Relaxed structures: Cmcm NiB(111) on Fm-3m CdF2(110)

4 cells of NiB(111) on 3 of CdF2(110), with [1-10] along [1-10]; the film is strained by +1.0% and −3.5% in the plane and +1.5% along its normal. The learned potential PET-MAD placed the film on the substrate, for up to three pairs of terminations. DFT then relaxed up to 6 Å on each side of the interface, with the rest of the substrate held and the rest of the film rigid, and the same atoms of each slab alone.

The interface (48 B, 30 Cd, 60 F and 48 Ni atoms), relaxed in r2SCAN+rVV10:
186
Lattice="3.8031 0 0 0 16.1354 0 0 0 43.2" pbc="T T F"
F 0.003 1.417 6.565
F 3.801 3.964 6.558
F 0.003 6.795 6.565
F 3.801 9.342 6.558
F 0.003 12.174 6.565
F 3.801 14.721 6.558
Cd 1.903 2.69 6.755
Cd 1.903 8.069 6.755
Cd 1.903 13.447 6.755
Cd 3.802 -0.001 8.406
Cd 3.802 5.378 8.406
Cd 3.802 10.756 8.406
F 1.902 1.318 8.537
F 1.9 4.059 8.541
F 1.902 6.697 8.537
F 1.9 9.437 8.541
F 1.902 12.075 8.537
F 1.9 14.815 8.541
F 3.802 1.342 10.386
Cd 1.901 2.689 10.422
F 3.801 4.034 10.386
F 3.802 6.721 10.386
Cd 1.901 8.067 10.422
F 3.801 9.412 10.386
F 3.802 12.099 10.386
Cd 1.901 13.445 10.422
F 3.801 14.79 10.386
Cd 0 0 12.287
F 1.902 1.345 12.287
F 1.902 4.034 12.287
Cd 0 5.378 12.287
F 1.902 6.723 12.287
F 1.902 9.412 12.287
Cd 0 10.757 12.287
F 1.902 12.101 12.287
F 1.902 14.791 12.287
F 0 1.345 14.189
Cd 1.902 2.689 14.189
F 0 4.034 14.189
F 0 6.723 14.189
Cd 1.902 8.068 14.189
F 0 9.412 14.189
F 0 12.101 14.189
Cd 1.902 13.446 14.189
F 0 14.791 14.189
Cd 0 0 16.09
F 1.902 1.345 16.09
F 1.902 4.034 16.09
Cd 0 5.378 16.09
F 1.902 6.723 16.09
F 1.902 9.412 16.09
Cd 0 10.757 16.09
F 1.902 12.101 16.09
F 1.902 14.791 16.09
F 0 1.345 17.992
Cd 1.902 2.689 17.992
F 0 4.034 17.992
F 0 6.723 17.992
Cd 1.902 8.068 17.992
F 0 9.412 17.992
F 0 12.101 17.992
Cd 1.902 13.446 17.992
F 0 14.791 17.992
F 1.849 1.291 19.811
F 1.912 6.687 19.835
F 1.924 9.418 19.847
Cd 0.002 5.399 19.91
Cd 0.022 10.764 19.873
F 1.926 12.11 19.867
Cd 3.75 16.111 19.915
F 1.895 4.016 19.965
F 1.842 14.761 19.984
F 3.707 1.476 21.606
Cd 1.815 2.635 21.733
F 0.032 6.813 21.667
Cd 1.939 8.107 21.739
F 0.046 9.485 21.737
F 0.044 12.146 21.754
Cd 1.903 13.394 21.823
F 3.782 4.105 22.027
F 3.665 14.859 22.028
F 1.763 0.946 23.233
F 1.939 6.433 23.312
F 1.969 9.377 23.576
F 2.008 12.081 23.633
Cd 0.093 10.711 23.692
Cd 0.042 5.547 23.764
Cd 3.615 0.104 23.864
F 0.165 2.663 24.225
F 1.429 14.492 24.151
B 0.314 2.572 25.619
B 1.356 14.527 25.587
B 3.219 6.525 25.994
B 2.29 10.526 26.003
Ni 1.321 0.591 26.147
Ni 3.217 8.612 26.147
Ni 2.292 12.617 26.113
Ni 0.346 4.655 26.225
Ni 0.349 11.007 26.448
Ni 3.207 15.067 26.416
B 3.218 1.182 26.47
Ni 2.187 2.984 26.52
B 2.233 5.146 26.508
Ni 1.287 7.019 26.483
B 1.304 9.169 26.506
B 0.385 13.255 26.461
B 0.27 0.287 27.831
B 1.242 12.403 27.824
B 3.11 4.294 27.907
B 2.199 8.345 27.876
Ni 0.302 2.435 28.116
Ni 3.186 6.466 28.119
Ni 2.245 10.528 28.111
Ni 1.28 14.568 28.073
Ni 2.181 0.813 28.508
Ni 1.224 4.828 28.542
Ni 0.296 8.877 28.515
Ni 3.149 12.941 28.487
B 3.168 15.093 28.634
B 2.197 2.967 28.673
B 1.267 7.013 28.675
B 0.326 11.072 28.663
B 3.119 2.101 29.938
B 2.163 6.143 29.942
B 1.212 10.185 29.937
B 0.269 14.215 29.917
Ni 0.294 0.244 30.092
Ni 3.144 4.277 30.113
Ni 2.202 8.323 30.102
Ni 1.251 12.36 30.088
Ni 1.195 2.645 30.518
Ni 0.244 6.679 30.518
Ni 3.097 10.713 30.518
Ni 2.146 14.746 30.518
B 2.181 0.777 30.686
B 1.231 4.811 30.686
B 0.28 8.845 30.686
B 3.132 12.879 30.686
B 2.118 3.938 31.959
B 1.167 7.972 31.959
B 0.217 12.005 31.959
B 3.069 16.039 31.959
Ni 3.104 2.073 32.126
Ni 2.154 6.107 32.126
Ni 1.203 10.141 32.126
Ni 0.252 14.175 32.126
Ni 1.156 0.443 32.545
Ni 0.205 4.476 32.545
Ni 3.058 8.51 32.545
Ni 2.107 12.544 32.545
B 1.185 2.605 32.698
B 0.234 6.639 32.698
B 3.087 10.673 32.698
B 2.136 14.707 32.698
B 2.08 1.738 33.985
B 1.129 5.772 33.985
B 0.179 9.806 33.985
B 3.031 13.84 33.985
Ni 2.092 3.909 34.113
Ni 1.141 7.943 34.113
Ni 0.191 11.977 34.113
Ni 3.043 16.011 34.113
Ni 0.166 2.294 34.517
Ni 3.019 6.328 34.517
Ni 2.068 10.362 34.517
Ni 1.117 14.396 34.517
B 1.149 0.398 34.756
B 0.198 4.432 34.756
B 3.05 8.466 34.756
B 2.099 12.5 34.756
Ni 2.046 1.733 36.159
B 1.078 3.58 36.178
Ni 1.095 5.767 36.159
B 0.127 7.614 36.178
Ni 0.144 9.801 36.159
B 2.979 11.647 36.178
Ni 2.996 13.835 36.159
B 2.029 15.681 36.178
Ni 0.123 0.132 36.485
Ni 2.975 4.166 36.485
Ni 2.024 8.2 36.485
Ni 1.073 12.233 36.485
B 0.103 2.212 36.663
B 2.955 6.245 36.663
B 2.004 10.279 36.663
B 1.054 14.313 36.663

The strained slab of Cmcm NiB(111) alone (48 B and 48 Ni atoms), relaxed in r2SCAN+rVV10:
96
Lattice="3.8031 0 0 0 16.1354 0 0 0 24" pbc="T T F"
B 0.34 2.514 6.64
B 3.193 6.548 6.64
B 2.242 10.582 6.64
B 1.291 14.616 6.64
Ni 1.29 0.569 6.826
Ni 0.339 4.603 6.826
Ni 3.191 8.637 6.825
Ni 2.24 12.67 6.825
B 3.178 1.135 7.131
Ni 2.205 2.977 7.144
B 2.228 5.168 7.131
Ni 1.255 7.011 7.144
B 1.277 9.202 7.131
Ni 0.304 11.045 7.144
B 0.326 13.236 7.131
Ni 3.156 15.078 7.144
B 0.257 0.285 8.53
B 3.109 4.319 8.53
B 2.158 8.353 8.53
B 1.207 12.386 8.53
Ni 0.31 2.446 8.783
Ni 3.162 6.48 8.782
Ni 2.211 10.514 8.782
Ni 1.261 14.548 8.782
Ni 2.166 0.811 9.197
Ni 1.215 4.845 9.197
Ni 0.265 8.879 9.197
Ni 3.117 12.913 9.197
B 2.197 2.985 9.34
B 1.246 7.019 9.339
B 0.295 11.053 9.339
B 3.147 15.087 9.339
B 3.091 2.111 10.615
B 2.14 6.145 10.615
B 1.19 10.179 10.615
B 0.239 14.213 10.615
Ni 0.272 0.251 10.773
Ni 3.125 4.285 10.773
Ni 2.174 8.318 10.773
Ni 1.223 12.352 10.773
Ni 1.17 2.646 11.196
Ni 0.219 6.679 11.196
Ni 3.071 10.713 11.196
Ni 2.12 14.747 11.196
B 2.156 0.778 11.364
B 1.205 4.812 11.364
B 0.254 8.846 11.364
B 3.107 12.88 11.364
B 2.093 3.938 12.637
B 1.142 7.972 12.637
B 0.191 12.006 12.637
B 3.043 16.04 12.637
Ni 3.079 2.074 12.804
Ni 2.128 6.107 12.804
Ni 1.177 10.141 12.804
Ni 0.227 14.175 12.804
Ni 1.131 0.443 13.223
Ni 0.18 4.477 13.223
Ni 3.032 8.511 13.223
Ni 2.081 12.545 13.223
B 1.159 2.606 13.376
B 0.209 6.64 13.376
B 3.061 10.674 13.376
B 2.11 14.707 13.376
B 2.055 1.739 14.663
B 1.104 5.773 14.663
B 0.153 9.806 14.663
B 3.006 13.84 14.663
Ni 2.067 3.91 14.791
Ni 1.116 7.944 14.791
Ni 0.165 11.977 14.791
Ni 3.018 16.011 14.791
Ni 0.141 2.295 15.195
Ni 2.993 6.329 15.195
Ni 2.042 10.363 15.195
Ni 1.092 14.396 15.195
B 1.123 0.399 15.434
B 0.172 4.433 15.434
B 3.025 8.466 15.434
B 2.074 12.5 15.434
Ni 2.02 1.734 16.837
Ni 1.069 5.768 16.837
Ni 0.119 9.802 16.837
Ni 2.971 13.835 16.837
B 1.052 3.58 16.856
B 0.101 7.614 16.856
B 2.954 11.648 16.856
B 2.003 15.682 16.856
Ni 0.097 0.133 17.163
Ni 2.95 4.167 17.163
Ni 1.999 8.2 17.163
Ni 1.048 12.234 17.163
B 0.077 2.212 17.341
B 2.93 6.246 17.341
B 1.979 10.28 17.341
B 1.028 14.314 17.341
